Relaxed surfaces of ZnAg2Cl2Br2 (C2)

Miller indices refer to the conventional cell with roughly a = 8.0 Å, b = 11.3 Å, c = 5.7 Å, beta = 135.0°. A slab's termination, or an adsorbate's site, needn't be the most stable one. Unless it was free, the lattice is the bulk crystal's, which may come from another functional.

A (110) slab (6 Ag, 6 Br, 6 Cl and 3 Zn atoms), relaxed in r2SCAN+rVV10 with the first 7 atoms held:
21
Lattice="5.6836 0 0 -2.8235 6.1277 0 0 0 29.5209" pbc="T T F"
Br 1.117 3.079 12.404
Ag 2.768 1.041 13.032
Cl -1.489 5.305 14.077
Zn -0.073 3.557 14.431
Br 4.42 1.583 15.095
Cl 1.342 4.18 16.102
Ag 2.75 2.264 17.117
Br 4.355 0.051 7.238
Ag 2.372 4.178 8.617
Cl 1.444 1.921 9.034
Zn 3.026 0.38 9.148
Br -0.901 4.388 9.784
Cl 4.313 0.83 11.061
Ag 2.976 4.922 11.588
Br 1.178 0.081 17.728
Ag -0.43 3.731 17.859
Cl 4.063 2.075 19.396
Zn 5.494 0.322 19.677
Br 1.598 4.272 20.002
Ag -0.304 5.67 20.754
Cl 0.755 0.836 21.676

A (130) slab (8 Ag, 8 Br, 8 Cl and 4 Zn atoms), relaxed in r2SCAN+rVV10 with the first 12 atoms held:
28
Lattice="5.6836 0 0 -2.7868 10.413 0 0 0 25.7562" pbc="T T F"
Zn -0.037 0.392 10.673
Cl 4.231 2.082 11.24
Ag -0.018 4.218 11.267
Br -1.67 6.298 11.741
Cl 1.379 0.096 12.432
Ag 0 8.342 12.354
Br 1.634 3.658 13.324
Zn 2.823 5.699 13.736
Cl 1.408 7.39 14.302
Ag 2.842 9.526 14.329
Br 3.977 1.193 14.803
Ag -0.037 3.236 15.416
Br 4.401 3.159 7.064
Cl -1.44 6.997 7.732
Zn -0.479 5.073 8.05
Br 1.215 0.724 8.649
Ag 2.823 2.815 9.21
Cl 1.394 5.041 9.262
Ag -0.858 8.656 9.557
Br 1.736 8.693 10.251
Cl 4.196 5.364 15.485
Br -1.176 9.026 16.361
Zn 2.809 0.62 16.864
Cl 1.45 2.439 17.33
Ag 2.627 4.573 17.641
Ag 2.421 8.588 18.38
Cl 4.215 0.39 18.567
Br 3.252 6.389 19.247
